Relaxed crystal structures

Co21Al2B6 (Fm-3m), relaxed in r2SCAN:
{"group": "Fm-3m", "cell": {"a": 10.385}, "sites": [["Co", "4a", 0, 0, 0], ["Co", "32f", 0.3824, 0.3824, 0.3824], ["Co", "48h", 0, 0.1711, 0.1711], ["Al", "8c", 0.25, 0.25, 0.25], ["B", "24e", 0.276, 0, 0]]}

Ca2Co20CuB6 (Fm-3m), relaxed in r2SCAN:
{"group": "Fm-3m", "cell": {"a": 10.647}, "sites": [["Cu", "4a", 0, 0, 0], ["Co", "32f", 0.3904, 0.3904, 0.3904], ["Co", "48h", 0, 0.1717, 0.1717], ["Ca", "8c", 0.25, 0.25, 0.25], ["B", "24e", 0.2657, 0, 0]]}

Mg2Co12Ni8GaB6 (Fm-3m), relaxed in r2SCAN:
{"group": "Fm-3m", "cell": {"a": 10.494}, "sites": [["Ga", "4a", 0, 0, 0], ["Ni", "32f", 0.3858, 0.3858, 0.3858], ["Co", "48h", 0, 0.1718, 0.1718], ["Mg", "8c", 0.25, 0.25, 0.25], ["B", "24e", 0.2727, 0, 0]]}

NaCo12Ni8InGaB6 (F-43m), relaxed in r2SCAN:
{"group": "F-43m", "cell": {"a": 10.546}, "sites": [["Ga", "4a", 0, 0, 0], ["Ni", "16e", 0.3868, 0.3868, 0.3868], ["Ni", "16e", 0.6132, 0.6132, 0.6132], ["Co", "48h", 0.1711, 0.1711, 0.0002], ["Na", "4c", 0.25, 0.25, 0.25], ["In", "4d", 0.75, 0.75, 0.75], ["B", "24f", 0.2728, 0, 0]]}

Mg2Co12Ni8AlB6 (F-43m), relaxed in r2SCAN:
{"group": "F-43m", "cell": {"a": 10.47}, "sites": [["Mg", "4a", 0, 0, 0], ["Ni", "16e", 0.3873, 0.3873, 0.3873], ["Ni", "16e", 0.6178, 0.6178, 0.6178], ["Co", "48h", 0.1731, 0.1731, -0.0007], ["Mg", "4c", 0.25, 0.25, 0.25], ["Al", "4d", 0.75, 0.75, 0.75], ["B", "24f", 0.2695, 0, 0]]}

LiYCo12Ni8AlB6 (F-43m), relaxed in r2SCAN:
{"group": "F-43m", "cell": {"a": 10.517}, "sites": [["Li", "4a", 0, 0, 0], ["Ni", "16e", 0.3925, 0.3925, 0.3925], ["Ni", "16e", 0.6201, 0.6201, 0.6201], ["Co", "48h", 0.1713, 0.1713, -0.0024], ["Y", "4c", 0.25, 0.25, 0.25], ["Al", "4d", 0.75, 0.75, 0.75], ["B", "24f", 0.2684, 0, 0]]}

YCo14Ni6Al2B6 (R3m), relaxed in r2SCAN:
{"group": "R3m", "cell": {"a": 7.454, "c": 18.261}, "sites": [["Al", "3a", 0, 0, 0], ["Y", "3a", 0, 0, 0.2498], ["Al", "3a", 0, 0, 0.7519], ["Co", "3a", 0, 0, 0.3917], ["Co", "3a", 0, 0, 0.6221], ["Ni", "9b", 0.5237, 0.4763, 0.8697], ["Ni", "9b", 0.8261, 0.1739, 0.7938], ["Co", "9b", 0.8836, 0.1164, 0.1133], ["Co", "9b", 0.1131, 0.8869, 0.8847], ["Co", "18c", 0.658, 0.0038, 0.0007], ["B", "9b", 0.1809, 0.8191, 0.0903], ["B", "9b", 0.8201, 0.1799, 0.9101]]}

LiSrCo25Ni15Al4B12 (R3m), relaxed in r2SCAN:
{"group": "R3m", "cell": {"a": 7.409, "c": 36.364}, "sites": [["Al", "3a", 0, 0, 0], ["Li", "3a", 0, 0, 0.4998], ["Sr", "3a", 0, 0, 0.6245], ["Al", "3a", 0, 0, 0.1249], ["Al", "3a", 0, 0, 0.3769], ["Al", "3a", 0, 0, 0.8733], ["Ni", "3a", 0, 0, 0.1915], ["Ni", "3a", 0, 0, 0.6969], ["Ni", "3a", 0, 0, 0.3111], ["Co", "3a", 0, 0, 0.808], ["Ni", "9b", 0.4735, 0.5265, 0.934], ["Ni", "9b", 0.4886, 0.5114, 0.4363], ["Ni", "9b", 0.1743, 0.8257, 0.8957], ["Ni", "9b", 0.1759, 0.8241, 0.398], ["Co", "9b", 0.1132, 0.8868, 0.0583], ["Co", "9b", 0.1186, 0.8814, 0.5551], ["Co", "9b", 0.8886, 0.1114, 0.9419], ["Co", "9b", 0.8859, 0.1141, 0.4431], ["Co", "18c", 0.338, -0.006, 0.0016], ["Co", "18c", 0.3439, 0.0006, 0.4991], ["B", "9b", 0.8194, 0.1806, 0.046], ["B", "9b", 0.8201, 0.1799, 0.5442], ["B", "9b", 0.1799, 0.8201, 0.9553], ["B", "9b", 0.1807, 0.8193, 0.4548]]}

LiLaCo26Ni14Al4B12 (R3m), relaxed in r2SCAN:
{"group": "R3m", "cell": {"a": 7.411, "c": 36.41}, "sites": [["Al", "3a", 0, 0, 0], ["Li", "3a", 0, 0, 0.5003], ["La", "3a", 0, 0, 0.625], ["Al", "3a", 0, 0, 0.1249], ["Al", "3a", 0, 0, 0.3773], ["Al", "3a", 0, 0, 0.8733], ["Co", "3a", 0, 0, 0.1914], ["Ni", "3a", 0, 0, 0.6967], ["Ni", "3a", 0, 0, 0.3114], ["Co", "3a", 0, 0, 0.8082], ["Ni", "9b", 0.4752, 0.5248, 0.9345], ["Ni", "9b", 0.4884, 0.5116, 0.4365], ["Ni", "9b", 0.1749, 0.8251, 0.8959], ["Ni", "9b", 0.176, 0.824, 0.3983], ["Co", "9b", 0.1132, 0.8868, 0.0586], ["Co", "9b", 0.1185, 0.8815, 0.5552], ["Co", "9b", 0.8883, 0.1117, 0.9419], ["Co", "9b", 0.8861, 0.1139, 0.4434], ["Co", "18c", 0.3369, -0.0055, 0.0019], ["Co", "18c", 0.3448, 0.0013, 0.4993], ["B", "9b", 0.8194, 0.1806, 0.0465], ["B", "9b", 0.8198, 0.1802, 0.5442], ["B", "9b", 0.1799, 0.8201, 0.9556], ["B", "9b", 0.1806, 0.8194, 0.4551]]}

LiPrCo26Ni14Al4B12 (R3m), relaxed in r2SCAN:
{"group": "R3m", "cell": {"a": 7.411, "c": 36.399}, "sites": [["Al", "3a", 0, 0, 0], ["Li", "3a", 0, 0, 0.5003], ["Pr", "3a", 0, 0, 0.625], ["Al", "3a", 0, 0, 0.1251], ["Al", "3a", 0, 0, 0.3773], ["Al", "3a", 0, 0, 0.8732], ["Co", "3a", 0, 0, 0.1915], ["Ni", "3a", 0, 0, 0.6972], ["Ni", "3a", 0, 0, 0.3116], ["Co", "3a", 0, 0, 0.8082], ["Ni", "9b", 0.4735, 0.5265, 0.9343], ["Ni", "9b", 0.4884, 0.5116, 0.4365], ["Ni", "9b", 0.1745, 0.8255, 0.8958], ["Ni", "9b", 0.1758, 0.8242, 0.3984], ["Co", "9b", 0.1132, 0.8868, 0.0585], ["Co", "9b", 0.1183, 0.8817, 0.5553], ["Co", "9b", 0.8882, 0.1118, 0.942], ["Co", "9b", 0.8861, 0.1139, 0.4434], ["Co", "18c", 0.3378, -0.0053, 0.0019], ["Co", "18c", 0.3447, 0.0013, 0.4993], ["B", "9b", 0.8193, 0.1807, 0.0465], ["B", "9b", 0.8198, 0.1802, 0.5442], ["B", "9b", 0.1797, 0.8203, 0.9556], ["B", "9b", 0.1806, 0.8194, 0.4551]]}

LiNdCo26Ni14InAl3B12 (R3m), relaxed in r2SCAN:
{"group": "R3m", "cell": {"a": 7.435, "c": 36.481}, "sites": [["In", "3a", 0, 0, 0], ["Li", "3a", 0, 0, 0.5002], ["Nd", "3a", 0, 0, 0.6248], ["Al", "3a", 0, 0, 0.1246], ["Al", "3a", 0, 0, 0.3766], ["Al", "3a", 0, 0, 0.8739], ["Co", "3a", 0, 0, 0.1909], ["Ni", "3a", 0, 0, 0.6972], ["Ni", "3a", 0, 0, 0.3105], ["Co", "3a", 0, 0, 0.8087], ["Ni", "9b", 0.475, 0.525, 0.9339], ["Ni", "9b", 0.4877, 0.5123, 0.4369], ["Ni", "9b", 0.1757, 0.8243, 0.8953], ["Ni", "9b", 0.1758, 0.8242, 0.3988], ["Co", "9b", 0.1152, 0.8848, 0.0597], ["Co", "9b", 0.1177, 0.8823, 0.555], ["Co", "9b", 0.8863, 0.1137, 0.9404], ["Co", "9b", 0.8864, 0.1136, 0.4438], ["Co", "18c", 0.3445, -0.0062, 0.002], ["Co", "18c", 0.3444, 0.0011, 0.4993], ["B", "9b", 0.8187, 0.1813, 0.0468], ["B", "9b", 0.8197, 0.1803, 0.544], ["B", "9b", 0.1807, 0.8193, 0.9549], ["B", "9b", 0.1807, 0.8193, 0.4553]]}
